Relaxed structures: I4/mmm Bi2O2Te(101) on F-43m GaP(110)

4 cells of Bi2O2Te(101) on 5 of GaP(110), with [11-1] along [1-1-2]; the film is strained by +2.9% and −4.2% in the plane and +0.5% along its normal. The learned potential PET-MAD placed the film on the substrate, for up to three pairs of terminations. DFT then relaxed up to 6 Å on each side of the interface, with the rest of the substrate held and the rest of the film rigid, and the same atoms of each slab alone.

The interface (48 Bi, 50 Ga, 48 O, 50 P and 24 Te atoms), relaxed in r2SCAN+rVV10:
220
Lattice="3.8427 5.4344 0 -11.5282 10.8689 0 0 0 56" pbc="T T F"
P -0.006 1.202 7.369
P -3.849 6.637 7.369
P -0.006 6.637 7.369
P -7.692 12.071 7.369
P -3.849 12.071 7.369
Ga -1.927 2.338 7.969
Ga -5.77 7.773 7.969
Ga -1.927 7.773 7.969
Ga -9.613 13.207 7.969
Ga -5.77 13.207 7.969
Ga 0 0.001 9.418
Ga -3.843 5.435 9.418
Ga 0 5.435 9.418
Ga -7.686 10.87 9.418
Ga -3.843 10.87 9.418
P -1.924 4.078 9.504
P 1.919 4.078 9.504
P -9.609 9.512 9.504
P -5.766 9.512 9.504
P -1.923 9.512 9.504
P -0.001 1.336 11.396
Ga -1.92 2.704 11.433
P -3.843 6.77 11.396
P -0.001 6.77 11.396
Ga -5.763 8.138 11.433
Ga -1.92 8.138 11.433
P -7.686 12.204 11.396
P -3.843 12.204 11.396
Ga -9.606 13.572 11.433
Ga -5.763 13.572 11.433
Ga 0 0 13.332
P -1.921 4.076 13.332
P 1.921 4.076 13.332
Ga -3.843 5.434 13.332
Ga 0 5.434 13.332
P -9.607 9.51 13.332
P -5.764 9.51 13.332
P -1.921 9.51 13.332
Ga -7.685 10.869 13.332
Ga -3.843 10.869 13.332
P 0 1.359 15.253
Ga -1.921 2.717 15.253
Ga 1.921 2.717 15.253
P -3.843 6.793 15.253
P 0 6.793 15.253
Ga -5.764 8.152 15.253
Ga -1.921 8.152 15.253
P -7.685 12.227 15.253
P -3.843 12.227 15.253
Ga -5.764 13.586 15.253
Ga 0 0 17.174
P -1.921 4.076 17.174
P 1.921 4.076 17.174
Ga -3.843 5.434 17.174
Ga 0 5.434 17.174
P -9.607 9.51 17.174
P -5.764 9.51 17.174
P -1.921 9.51 17.174
Ga -7.685 10.869 17.174
Ga -3.843 10.869 17.174
P 0 1.359 19.096
Ga -1.921 2.717 19.096
Ga 1.921 2.717 19.096
P -3.843 6.793 19.096
P 0 6.793 19.096
Ga -5.764 8.152 19.096
Ga -1.921 8.152 19.096
P -7.685 12.227 19.096
P -3.843 12.227 19.096
Ga -5.764 13.586 19.096
P -1.941 4.082 21.011
P 1.92 4.073 21.007
Ga -3.87 5.442 21.031
Ga -0.008 5.424 20.986
P -9.591 9.494 21.05
P -5.769 9.484 21.027
P -1.945 9.507 21.013
Ga -7.672 10.865 21.03
Ga -3.864 10.868 21.034
Ga -7.676 16.282 20.985
P -0.013 1.426 22.865
P -0.038 6.838 22.882
Ga -9.57 13.591 22.941
Ga -1.955 2.762 22.967
P -3.879 6.777 23.002
Ga -5.819 8.144 22.981
Ga -1.977 8.171 22.955
P -7.67 12.234 22.956
P -3.837 12.163 23.007
Ga -5.73 13.546 22.992
Ga -0.059 5.078 24.357
Ga -7.784 16.025 24.389
Ga -3.827 5.049 24.611
P 1.869 3.964 24.949
P -5.823 9.48 24.878
P -9.595 9.592 24.87
Ga -3.822 10.685 24.88
Ga -7.653 10.966 24.946
P -1.914 9.298 24.988
P -1.889 3.877 25.053
Te -8.167 12.475 27.051
Te -4.122 11.8 27.246
Bi -1.61 7.298 27.366
Bi -5.522 8.248 27.436
Bi 2.105 6.009 27.473
Bi -5.839 14.4 27.506
O 0.598 7.661 27.788
O -3.082 8.787 27.787
O -7.287 9.331 28.1
O -7.452 15.987 28.188
Te -4.025 5.55 28.306
Te -0.005 4.232 28.374
O 2.382 6.597 29.564
O -1.383 7.817 29.599
O -5.141 9.111 29.63
Bi -6.906 10.719 29.627
Bi -10.637 11.941 29.713
Bi -3.001 2.868 29.825
Bi -2.942 9.549 29.763
O -9.052 10.416 29.773
Bi 1.757 4.835 31.104
Bi -1.953 6.191 31.11
Bi -5.719 7.542 31.153
Bi -5.771 14.271 31.226
O 0.335 6.594 31.432
O -3.458 7.925 31.424
O -7.306 9.227 31.409
O -11.187 10.604 31.399
Te -8.401 12.83 32.32
Te -0.648 3.305 32.374
Te -4.53 4.676 32.393
Te -4.536 11.448 32.357
O 2.109 5.44 33.294
O -1.734 6.798 33.294
O -5.577 8.157 33.294
O -9.419 9.515 33.294
Bi 0.574 7.178 33.64
Bi -3.269 8.536 33.64
Bi -7.112 9.895 33.64
Bi -10.954 11.254 33.64
Bi 1.572 3.788 34.865
Bi -2.271 5.147 34.865
Bi -6.114 6.505 34.865
Bi -6.114 13.299 34.865
O 0.028 5.535 35.211
O -3.814 6.894 35.211
O -7.657 8.252 35.211
O -7.657 15.045 35.211
Te -1.026 2.227 36.159
Te -1.026 9.02 36.159
Te -4.869 10.378 36.159
Te -8.712 11.737 36.159
O 1.765 4.346 37.109
O -2.078 5.704 37.109
O -5.921 7.063 37.109
O -5.921 13.856 37.109
Bi 0.23 6.084 37.456
Bi -3.613 7.442 37.456
Bi -7.455 8.801 37.456
Bi -7.455 15.594 37.456
Bi 1.228 2.694 38.68
Bi -2.615 4.053 38.68
Bi -2.615 10.846 38.68
Bi -6.458 12.205 38.68
O -0.315 4.441 39.027
O -4.158 5.8 39.027
O -4.158 12.593 39.027
O -8.001 13.951 39.027
Te 2.473 6.567 39.975
Te -1.37 7.926 39.975
Te -5.213 9.284 39.975
Te -9.056 10.643 39.975
O 1.421 3.252 40.925
O -2.422 4.61 40.925
O -6.264 5.969 40.925
O -6.264 12.762 40.925
Bi -0.114 4.99 41.272
Bi -3.956 6.348 41.272
Bi -7.799 7.707 41.272
Bi -7.799 14.5 41.272
Bi 0.884 1.601 42.496
Bi -2.959 2.959 42.496
Bi -2.959 9.752 42.496
Bi -6.802 11.111 42.496
O -0.659 3.347 42.843
O -4.502 4.706 42.843
O -4.502 11.499 42.843
O -8.345 12.857 42.843
Te 2.129 5.473 43.791
Te -1.714 6.832 43.791
Te -5.557 8.191 43.791
Te -9.399 9.549 43.791
O 1.074 2.187 44.727
O -2.769 3.546 44.727
O -2.769 10.339 44.727
O -6.611 11.697 44.727
Bi -0.412 3.943 45.019
Bi -4.255 5.302 45.019
Bi -4.255 12.095 45.019
Bi -8.097 13.454 45.019
Bi 0.537 7.338 46.364
Bi -3.306 8.697 46.364
Bi -7.149 10.056 46.364
Bi -10.991 11.414 46.364
O -1.022 2.305 46.585
O -1.021 9.098 46.585
O -4.864 10.457 46.585
O -8.707 11.816 46.585
Te 1.779 4.441 47.763
Te -2.064 5.8 47.763
Te -5.907 7.159 47.763
Te -5.907 13.952 47.763
O 0.765 1.294 48.367
O 0.765 8.087 48.367
O -3.078 9.446 48.367
O -6.921 10.805 48.367
Bi -0.732 2.973 48.629
Bi -4.574 4.332 48.629
Bi -4.574 11.125 48.629
Bi -8.417 12.484 48.629

The strained slab of I4/mmm Bi2O2Te(101) alone (48 Bi, 48 O and 24 Te atoms), relaxed in r2SCAN+rVV10:
120
Lattice="3.8427 5.4344 0 -11.5282 10.8689 0 0 0 34.56" pbc="T T F"
Bi 2.186 5.813 6.718
Bi -1.656 7.171 6.717
Bi -5.498 8.53 6.718
Bi -9.342 9.888 6.718
O 0.693 7.497 6.976
O -3.149 8.856 6.975
O -6.992 10.214 6.975
O -10.835 11.573 6.977
Te -0.317 4.365 7.593
Te -4.16 5.723 7.593
Te -4.159 12.517 7.593
Te -8.003 13.875 7.594
O 2.477 6.482 8.754
O -1.366 7.841 8.754
O -5.209 9.2 8.755
O -9.052 10.558 8.755
Bi 0.908 1.445 8.975
Bi -2.935 2.804 8.975
Bi -2.935 9.597 8.974
Bi -6.778 10.956 8.974
Bi 1.846 4.842 10.335
Bi -1.997 6.201 10.334
Bi -5.839 7.559 10.334
Bi -5.839 14.352 10.335
O 0.374 6.602 10.611
O -3.468 7.961 10.611
O -7.311 9.319 10.611
O -11.154 10.677 10.611
Te -0.678 3.317 11.584
Te -4.521 4.675 11.584
Te -4.521 11.468 11.584
Te -8.364 12.827 11.584
O 2.099 5.441 12.502
O -1.744 6.8 12.502
O -5.586 8.159 12.502
O -9.429 9.517 12.502
Bi 0.564 7.179 12.848
Bi -3.278 8.538 12.848
Bi -7.121 9.897 12.848
Bi -10.964 11.255 12.848
Bi 1.562 3.79 14.073
Bi -2.281 5.149 14.073
Bi -6.123 6.507 14.073
Bi -6.123 13.3 14.073
O 0.019 5.537 14.419
O -3.824 6.895 14.419
O -7.667 8.254 14.419
O -7.667 15.047 14.419
Te -1.036 2.228 15.368
Te -1.036 9.021 15.368
Te -4.879 10.38 15.368
Te -8.721 11.739 15.368
O 1.755 4.347 16.318
O -2.087 5.706 16.318
O -5.93 7.065 16.318
O -5.93 13.858 16.318
Bi 0.221 6.085 16.664
Bi -3.622 7.444 16.664
Bi -7.465 8.803 16.664
Bi -7.465 15.596 16.664
Bi 1.218 2.696 17.889
Bi -2.625 4.055 17.889
Bi -2.625 10.848 17.889
Bi -6.467 12.206 17.889
O -0.325 4.443 18.235
O -4.168 5.801 18.235
O -4.168 12.594 18.235
O -8.01 13.953 18.235
Te 2.463 6.569 19.183
Te -1.38 7.928 19.183
Te -5.223 9.286 19.183
Te -9.065 10.645 19.183
O 1.411 3.253 20.134
O -2.431 4.612 20.134
O -6.274 5.971 20.134
O -6.274 12.764 20.134
Bi -0.123 4.992 20.48
Bi -3.966 6.35 20.48
Bi -7.809 7.709 20.48
Bi -7.809 14.502 20.48
Bi 0.874 1.602 21.705
Bi -2.968 2.961 21.705
Bi -2.968 9.754 21.705
Bi -6.811 11.112 21.705
O -0.669 3.349 22.051
O -4.511 4.707 22.051
O -4.511 11.5 22.051
O -8.354 12.859 22.051
Te 2.119 5.475 22.999
Te -1.724 6.834 22.999
Te -5.566 8.192 22.999
Te -9.409 9.551 22.999
O 1.065 2.189 23.936
O -2.778 3.547 23.936
O -2.778 10.341 23.936
O -6.621 11.699 23.936
Bi -0.421 3.945 24.227
Bi -4.264 5.304 24.227
Bi -4.264 12.097 24.227
Bi -8.107 13.455 24.227
Bi 0.527 7.34 25.573
Bi -3.315 8.699 25.573
Bi -7.158 10.057 25.573
Bi -11.001 11.416 25.573
O -1.031 2.307 25.794
O -1.031 9.1 25.794
O -4.874 10.459 25.794
O -8.717 11.818 25.794
Te 1.769 4.443 26.971
Te -2.074 5.802 26.971
Te -5.916 7.16 26.971
Te -5.916 13.953 26.971
O 0.755 1.296 27.575
O 0.755 8.089 27.575
O -3.088 9.448 27.575
O -6.93 10.806 27.575
Bi -0.741 2.975 27.837
Bi -4.584 4.334 27.837
Bi -4.584 11.127 27.837
Bi -8.427 12.485 27.837
